Relaxed structures: Fm-3m CaO(100) on F-43m YPtSb(110)

8 cells of CaO(100) on 3 of YPtSb(110), with [011] along [001]; the film is strained by +2.7% and −3.1% in the plane and +0.2% along its normal. The learned potential PET-MAD placed the film on the substrate, for up to three pairs of terminations. DFT then relaxed up to 6 Å on each side of the interface, with the rest of the substrate held and the rest of the film rigid, and the same atoms of each slab alone.

The interface (64 Ca, 64 O, 30 Pt, 30 Sb and 30 Y atoms), relaxed in r2SCAN+rVV10:
218
Lattice="0 6.5655 0 -13.9276 0 0 0 0 53.76" pbc="T T F"
Sb -11.607 6.561 6.553
Sb -6.965 6.561 6.553
Sb -2.322 6.561 6.553
Y -11.604 3.272 6.654
Y -6.962 3.272 6.654
Y -2.319 3.272 6.654
Pt -13.925 4.957 6.848
Pt -9.283 4.957 6.848
Pt -4.64 4.957 6.848
Y -9.285 0.022 8.977
Y -4.642 0.022 8.977
Y 0 0.022 8.977
Pt -11.609 1.679 8.957
Pt -6.966 1.679 8.957
Pt -2.324 1.679 8.957
Sb -9.286 3.266 8.983
Sb -4.643 3.266 8.983
Sb -0.001 3.266 8.983
Sb -11.606 0 11.295
Sb -6.964 0 11.295
Sb -2.321 0 11.295
Y -11.606 3.283 11.295
Y -6.964 3.283 11.295
Y -2.321 3.283 11.295
Pt -9.285 4.924 11.295
Pt -4.643 4.924 11.295
Pt 0 4.924 11.295
Y -9.285 0 13.616
Y -4.643 0 13.616
Y 0 0 13.616
Pt -11.606 1.641 13.616
Pt -6.964 1.641 13.616
Pt -2.321 1.641 13.616
Sb -9.285 3.283 13.616
Sb -4.643 3.283 13.616
Sb 0 3.283 13.616
Sb -11.606 0 15.937
Sb -6.964 0 15.937
Sb -2.321 0 15.937
Y -11.606 3.283 15.937
Y -6.964 3.283 15.937
Y -2.321 3.283 15.937
Pt -9.285 4.924 15.937
Pt -4.643 4.924 15.937
Pt 0 4.924 15.937
Y -9.285 0 18.259
Y -4.643 0 18.259
Y 0 0 18.259
Pt -11.606 1.641 18.259
Pt -6.964 1.641 18.259
Pt -2.321 1.641 18.259
Sb -9.285 3.283 18.259
Sb -4.643 3.283 18.259
Sb 0 3.283 18.259
Sb -11.606 0 20.58
Sb -6.964 0 20.58
Sb -2.321 0 20.58
Y -11.606 3.283 20.58
Y -6.964 3.283 20.58
Y -2.321 3.283 20.58
Pt -9.285 4.924 20.58
Pt -4.643 4.924 20.58
Pt 0 4.924 20.58
Y -9.285 0 22.901
Y -4.643 0 22.901
Y 0 0 22.901
Pt -11.606 1.641 22.901
Pt -6.964 1.641 22.901
Pt -2.321 1.641 22.901
Sb -9.285 3.283 22.901
Sb -4.643 3.283 22.901
Sb 0 3.283 22.901
Y -11.609 3.311 25.189
Y -2.318 3.311 25.189
Pt -9.295 4.967 25.197
Pt -4.632 4.967 25.197
Pt 0 4.975 25.183
Sb -11.62 6.531 25.231
Sb -2.307 6.531 25.231
Y -6.964 3.236 25.259
Sb -6.963 6.471 25.316
Pt -11.672 1.706 27.317
Pt -2.254 1.706 27.317
Pt -6.963 1.531 27.409
Sb -9.282 3.259 27.532
Sb -4.645 3.259 27.532
Sb 0.001 3.358 27.55
Y -9.489 6.507 27.708
Y -4.437 6.507 27.709
Y 0.001 6.557 27.689
O -10.237 6.414 29.899
O -3.69 6.413 29.899
O 0 6.431 29.95
Ca -12.122 1.555 30.333
Ca -1.804 1.556 30.333
Ca -12.151 4.647 30.267
Ca -1.779 4.648 30.267
Ca -8.624 1.577 30.477
Ca -5.303 1.577 30.477
Ca -8.643 4.708 30.477
Ca -5.285 4.708 30.476
O -6.964 6.42 30.539
O 0 3.092 30.625
O -10.472 3.128 30.669
O -6.964 3.147 30.702
O -3.455 3.127 30.669
O -12.182 1.429 32.794
O -1.745 1.43 32.794
Ca 0 3.129 32.821
O -12.19 4.825 32.769
O -1.738 4.825 32.769
Ca -6.964 6.415 32.847
Ca 0 6.409 32.798
O -8.725 1.467 32.858
O -5.202 1.468 32.858
Ca -10.463 3.132 32.867
Ca -6.964 3.135 32.917
Ca -3.464 3.133 32.867
O -8.729 4.796 32.865
O -5.199 4.796 32.865
Ca -10.441 6.41 32.866
Ca -3.487 6.41 32.866
Ca -12.187 1.488 35.234
Ca -8.705 1.488 35.234
Ca -5.223 1.488 35.234
Ca -1.741 1.488 35.234
O -10.446 3.13 35.234
O -6.964 3.13 35.234
O -3.482 3.13 35.234
O 0 3.13 35.234
Ca -12.187 4.771 35.234
Ca -8.705 4.771 35.234
Ca -5.223 4.771 35.234
Ca -1.741 4.771 35.234
O -10.446 6.412 35.234
O -6.964 6.412 35.234
O -3.482 6.412 35.234
O 0 6.412 35.234
O -12.187 1.488 37.636
O -8.705 1.488 37.636
O -5.223 1.488 37.636
O -1.741 1.488 37.636
Ca -10.446 3.13 37.636
Ca -6.964 3.13 37.636
Ca -3.482 3.13 37.636
Ca 0 3.13 37.636
O -12.187 4.771 37.636
O -8.705 4.771 37.636
O -5.223 4.771 37.636
O -1.741 4.771 37.636
Ca -10.446 6.412 37.636
Ca -6.964 6.412 37.636
Ca -3.482 6.412 37.636
Ca 0 6.412 37.636
Ca -12.187 1.488 40.039
Ca -8.705 1.488 40.039
Ca -5.223 1.488 40.039
Ca -1.741 1.488 40.039
O -10.446 3.13 40.039
O -6.964 3.13 40.039
O -3.482 3.13 40.039
O 0 3.13 40.039
Ca -12.187 4.771 40.039
Ca -8.705 4.771 40.039
Ca -5.223 4.771 40.039
Ca -1.741 4.771 40.039
O -10.446 6.412 40.039
O -6.964 6.412 40.039
O -3.482 6.412 40.039
O 0 6.412 40.039
O -12.187 1.488 42.441
O -8.705 1.488 42.441
O -5.223 1.488 42.441
O -1.741 1.488 42.441
Ca -10.446 3.13 42.441
Ca -6.964 3.13 42.441
Ca -3.482 3.13 42.441
Ca 0 3.13 42.441
O -12.187 4.771 42.441
O -8.705 4.771 42.441
O -5.223 4.771 42.441
O -1.741 4.771 42.441
Ca -10.446 6.412 42.441
Ca -6.964 6.412 42.441
Ca -3.482 6.412 42.441
Ca 0 6.412 42.441
Ca -12.186 1.487 44.832
Ca -8.704 1.487 44.832
Ca -5.223 1.487 44.832
Ca -1.741 1.487 44.832
O -10.447 3.13 44.822
O -6.965 3.13 44.822
O -3.483 3.13 44.822
O -0.001 3.13 44.822
Ca -12.186 4.77 44.832
Ca -8.704 4.77 44.832
Ca -5.223 4.77 44.832
Ca -1.741 4.77 44.832
O -10.447 6.412 44.822
O -6.965 6.412 44.822
O -3.483 6.412 44.822
O -0.001 6.412 44.822
O -12.187 1.486 47.166
O -8.705 1.486 47.166
O -5.223 1.486 47.166
O -1.741 1.486 47.166
Ca -10.445 3.127 47.198
Ca -6.963 3.127 47.198
Ca -3.481 3.127 47.198
Ca 0.001 3.127 47.198
O -12.187 4.768 47.166
O -8.705 4.768 47.166
O -5.223 4.768 47.166
O -1.741 4.768 47.166
Ca -10.445 6.41 47.198
Ca -6.963 6.41 47.198
Ca -3.481 6.41 47.198
Ca 0.001 6.41 47.198

The strained slab of Fm-3m CaO(100) alone (64 Ca and 64 O atoms), relaxed in r2SCAN+rVV10:
128
Lattice="0 6.5655 0 -13.9276 0 0 0 0 30.24" pbc="T T F"
Ca -12.186 1.491 6.77
Ca -8.704 1.491 6.771
Ca -5.223 1.491 6.771
Ca -1.741 1.491 6.77
O -10.446 3.132 6.792
O -6.964 3.132 6.792
O -3.482 3.132 6.792
O 0 3.132 6.792
Ca -12.186 4.774 6.77
Ca -8.704 4.774 6.771
Ca -5.223 4.774 6.771
Ca -1.741 4.774 6.77
O -10.446 6.415 6.792
O -6.964 6.415 6.792
O -3.482 6.415 6.792
O 0 6.415 6.792
O -12.187 1.492 9.121
O -8.705 1.492 9.121
O -5.223 1.492 9.121
O -1.741 1.492 9.121
Ca -10.446 3.133 9.131
Ca -6.964 3.133 9.131
Ca -3.482 3.133 9.131
Ca 0 3.133 9.13
O -12.187 4.774 9.121
O -8.705 4.774 9.121
O -5.223 4.774 9.121
O -1.741 4.774 9.121
Ca -10.446 6.415 9.13
Ca -6.964 6.415 9.131
Ca -3.482 6.415 9.13
Ca 0 6.415 9.13
Ca -12.186 1.492 11.518
Ca -8.704 1.492 11.518
Ca -5.223 1.492 11.518
Ca -1.741 1.492 11.518
O -10.445 3.134 11.518
O -6.964 3.134 11.518
O -3.482 3.134 11.518
O 0 3.134 11.518
Ca -12.186 4.775 11.518
Ca -8.704 4.775 11.518
Ca -5.223 4.775 11.518
Ca -1.741 4.775 11.518
O -10.445 6.416 11.518
O -6.964 6.416 11.518
O -3.482 6.416 11.518
O 0 6.416 11.518
O -12.186 1.492 13.92
O -8.704 1.492 13.92
O -5.223 1.492 13.92
O -1.741 1.492 13.92
Ca -10.445 3.134 13.92
Ca -6.964 3.134 13.92
Ca -3.482 3.134 13.92
Ca 0 3.134 13.92
O -12.186 4.775 13.92
O -8.704 4.775 13.92
O -5.223 4.775 13.92
O -1.741 4.775 13.92
Ca -10.445 6.416 13.92
Ca -6.964 6.416 13.92
Ca -3.482 6.416 13.92
Ca 0 6.416 13.92
Ca -12.186 1.492 16.323
Ca -8.704 1.492 16.323
Ca -5.223 1.492 16.323
Ca -1.741 1.492 16.323
O -10.445 3.134 16.323
O -6.964 3.134 16.323
O -3.482 3.134 16.323
O 0 3.134 16.323
Ca -12.186 4.775 16.323
Ca -8.704 4.775 16.323
Ca -5.223 4.775 16.323
Ca -1.741 4.775 16.323
O -10.445 6.416 16.323
O -6.964 6.416 16.323
O -3.482 6.416 16.323
O 0 6.416 16.323
O -12.186 1.492 18.725
O -8.704 1.492 18.725
O -5.223 1.492 18.725
O -1.741 1.492 18.725
Ca -10.445 3.134 18.725
Ca -6.964 3.134 18.725
Ca -3.482 3.134 18.725
Ca 0 3.134 18.725
O -12.186 4.775 18.725
O -8.704 4.775 18.725
O -5.223 4.775 18.725
O -1.741 4.775 18.725
Ca -10.445 6.416 18.725
Ca -6.964 6.416 18.725
Ca -3.482 6.416 18.725
Ca 0 6.416 18.725
Ca -12.186 1.491 21.116
Ca -8.704 1.491 21.116
Ca -5.222 1.491 21.116
Ca -1.74 1.491 21.116
O -10.447 3.134 21.105
O -6.965 3.134 21.105
O -3.483 3.134 21.105
O -0.001 3.134 21.105
Ca -12.186 4.774 21.116
Ca -8.704 4.774 21.116
Ca -5.222 4.774 21.116
Ca -1.74 4.774 21.116
O -10.447 6.417 21.105
O -6.965 6.417 21.105
O -3.483 6.417 21.105
O -0.001 6.417 21.105
O -12.187 1.49 23.449
O -8.705 1.49 23.449
O -5.223 1.49 23.449
O -1.741 1.49 23.449
O -12.187 4.772 23.449
O -8.705 4.772 23.449
O -5.223 4.772 23.449
O -1.741 4.772 23.449
Ca -10.445 3.131 23.482
Ca -6.963 3.131 23.482
Ca -3.481 3.131 23.482
Ca 0.001 3.131 23.482
Ca -10.445 6.414 23.482
Ca -6.963 6.414 23.482
Ca -3.481 6.414 23.482
Ca 0.001 6.414 23.482
